Relaxed structures from a DFT study of the etch step (*O)2SnF2 + HCl(g) → (*O)SnClF2 + *OH (HCl breaking the Sn-O back bond; once the site has reacted with 1 HF; Sn in place of the reacting Si atom; the site also has a dative bond to *OH) on α-cristobalite SiO2(101) with 4.9 single silanols per nm²

They can include metastable forms, forms that only their symmetry keeps from distorting, and reference structures, such as a clean host or a free molecule. Many lattices were held, and may come from another functional. Learned potentials proposed many of the starting structures, and made any amorphous part.

A slab (1 Cl, 2 F, 17 H, 63 O, 31 Si and 1 Sn atoms), relaxed in r2SCAN+rVV10 with the first 40 atoms held:
115
Lattice="12.8567 0 0 -2.0524 12.6918 0 0 0 22.5" pbc="T T F"
H 7.08 2.814 6
H 3.353 5.987 6
H -0.375 9.16 6
H 8.755 12.333 6
H 1.73 0.184 6.474
H 10.859 3.357 6.474
H 7.132 6.53 6.474
H 3.405 9.703 6.474
O 5.86 1.102 7.332
O 2.133 4.275 7.332
O 11.262 7.448 7.332
O 7.535 10.621 7.332
Si 6.589 2.542 7.355
Si 2.862 5.715 7.355
Si -0.866 8.888 7.355
Si 8.264 12.061 7.355
Si 2.254 0.294 7.843
O 9.266 0.518 7.774
Si 11.383 3.467 7.843
O 5.539 3.691 7.774
Si 7.656 6.64 7.843
O 1.812 6.864 7.774
Si 3.929 9.813 7.843
O 10.942 10.037 7.774
O 0 2.816 7.898
O 9.129 5.989 7.898
O 5.402 9.162 7.898
O 1.675 12.335 7.898
Si 5.232 0.017 8.345
O 2.383 1.84 8.29
Si 1.505 3.19 8.345
O 11.512 5.013 8.29
Si 10.634 6.363 8.345
O 7.785 8.186 8.29
Si 6.907 9.536 8.345
O 4.058 11.358 8.29
O 7.806 2.577 8.414
O 4.078 5.75 8.414
O 0.351 8.923 8.414
O 9.48 12.096 8.414
Si 9.111 1.725 8.847
Si 5.372 4.891 8.848
O 10.409 2.68 8.868
O 6.68 5.842 8.867
Si 1.651 8.064 8.852
O 2.953 9.03 8.868
Si 10.78 11.237 8.854
O -0.771 12.19 8.865
O 1.516 3.88 9.796
O 10.663 6.973 9.84
O 6.945 10.154 9.833
O 5.271 0.608 9.854
O 5.123 4.292 10.323
O 1.47 7.485 10.343
O 10.572 10.664 10.347
O 8.953 1.155 10.356
H 4.764 11.438 10.968
O 0.145 2.183 11.225
Si 0.865 3.637 11.246
Si 4.572 0.514 11.324
O 9.202 5.369 11.329
Si 10.033 6.76 11.309
O 5.563 8.463 11.304
Si 6.348 9.868 11.302
O 1.815 11.746 11.372
O 3.476 1.691 11.522
O -0.192 4.806 11.59
O 9.038 7.995 11.622
O 5.36 11.134 11.665
Si 5.664 4.462 11.837
Si 9.485 1.408 11.864
O 7.134 3.802 11.945
Si 1.975 7.69 11.87
Si -1.739 10.869 11.861
O -0.269 10.227 12.016
O 10.943 0.787 12.107
O 3.446 7.056 12.067
O 5.82 6.017 12.232
O 2.108 9.258 12.243
O -1.603 12.436 12.226
O 9.524 2.944 12.311
O 2.041 3.727 12.343
H 6.065 12.38 12.317
O 5.726 0.691 12.42
Si 12.503 1.136 12.364
Si 8.616 4.288 12.378
O 11.189 6.774 12.436
Si 4.986 7.393 12.398
O 7.5 9.965 12.416
Si 1.256 10.623 12.394
Si 3.3 2.79 12.721
O 8.421 0.529 12.793
O 4.655 3.68 12.83
Si -0.334 5.91 12.781
O 0.92 6.934 12.823
Si 8.825 9.102 12.787
O 10.091 10.108 12.855
O -0.14 1.811 13.826
O 8.679 4.988 13.84
O 5.124 7.992 13.891
O 1.425 11.268 13.872
Sn 6.684 0.823 14.097
O 2.882 2.103 14.121
H 0.772 1.822 14.163
O -0.467 5.206 14.226
H 6.009 8.142 14.245
O 8.494 8.392 14.207
H -0.571 4.249 14.266
H 8.893 7.533 14.387
H 3.599 1.7 14.648
F 7.61 2.445 14.571
H 8.385 4.416 14.561
H 1.442 10.694 14.641
F 5.153 1.312 15.199
Cl 5.177 11.572 15.182

A slab (1 Cl, 2 F, 17 H, 63 O, 31 Si and 1 Sn atoms), relaxed in r2SCAN+rVV10 with the first 40 atoms held:
115
Lattice="12.8567 0 0 -2.0524 12.6918 0 0 0 22.5" pbc="T T F"
H 7.08 2.814 6
H 3.353 5.987 6
H -0.375 9.16 6
H 8.755 12.333 6
H 1.73 0.184 6.474
H 10.859 3.357 6.474
H 7.132 6.53 6.474
H 3.405 9.703 6.474
O 5.86 1.102 7.332
O 2.133 4.275 7.332
O 11.262 7.448 7.332
O 7.535 10.621 7.332
Si 6.589 2.542 7.355
Si 2.862 5.715 7.355
Si -0.866 8.888 7.355
Si 8.264 12.061 7.355
Si 2.254 0.295 7.843
O 9.267 0.518 7.774
Si 11.383 3.467 7.843
O 5.539 3.691 7.774
Si 7.656 6.64 7.843
O 1.812 6.864 7.774
Si 3.929 9.813 7.843
O 10.941 10.037 7.774
O 0 2.816 7.898
O 9.129 5.989 7.898
O 5.402 9.162 7.898
O 1.675 12.335 7.898
Si 5.232 0.017 8.345
O 2.383 1.84 8.29
Si 1.505 3.19 8.345
O 11.512 5.013 8.29
Si 10.634 6.363 8.345
O 7.785 8.186 8.29
Si 6.907 9.536 8.345
O 4.058 11.358 8.29
O 7.806 2.577 8.414
O 4.078 5.75 8.414
O 0.351 8.923 8.414
O 9.481 12.096 8.414
Si 9.108 1.723 8.849
Si 5.381 4.898 8.846
Si 1.648 8.066 8.849
Si 10.775 11.238 8.848
O 10.409 2.679 8.861
O 6.685 5.847 8.864
O 2.953 9.017 8.868
O -0.772 12.187 8.868
O 1.517 3.785 9.849
O 10.674 6.998 9.823
O 6.91 10.153 9.833
O 5.305 0.609 9.856
O 8.928 1.166 10.346
O 5.181 4.343 10.347
O 1.415 7.492 10.342
O 10.534 10.661 10.338
Si 4.519 0.4 11.245
O 9.147 5.381 11.234
O 5.518 8.4 11.215
O 1.685 11.66 11.171
O -0.02 2.155 11.272
Si 0.814 3.544 11.28
Si 9.982 6.771 11.256
Si 6.218 9.87 11.271
O 3.432 1.619 11.367
O -0.158 4.787 11.597
O 8.989 7.999 11.559
O 5.079 10.944 11.646
Si 9.371 1.386 11.888
Si 5.661 4.496 11.883
Si 1.911 7.66 11.873
Si 11.003 10.844 11.871
O 7.135 3.875 12.091
O 3.386 7.048 12.051
O -0.383 10.185 12.051
H 5.388 11.739 12.115
O 10.807 0.704 12.171
O 9.547 2.962 12.246
Si 1.154 10.592 12.247
O 2.002 9.231 12.284
O -1.706 12.403 12.272
Si 12.359 1.084 12.403
O 1.959 3.496 12.442
Si 8.672 4.312 12.362
O 5.736 6.03 12.381
O 11.134 6.752 12.391
Si 4.925 7.431 12.375
O 7.392 9.921 12.389
O 5.444 0.497 12.566
Si 3.33 2.667 12.595
Si 8.712 9.071 12.743
O 8.271 0.636 12.812
H 7.364 0.983 12.791
O 4.597 3.638 12.754
Si -0.403 5.893 12.761
O 0.881 6.875 12.841
O 9.986 10.069 12.853
O 1.327 11.421 13.682
O 8.956 4.934 13.839
O 5.142 8.107 13.837
O -0.134 1.663 13.88
O 3.306 1.76 13.998
H 8.652 5.833 14.028
H 4.753 8.975 14.013
H -0.414 2.556 14.115
O 8.485 8.243 14.129
O -0.643 5.13 14.176
H 2.452 1.582 14.421
Sn 4.957 0.179 14.49
H 11.292 5.119 14.466
H 7.606 8.342 14.514
H 0.922 11.103 14.502
F 3.946 11.247 14.67
Cl 6.314 1.81 15.401
F 1.645 12.56 15.93
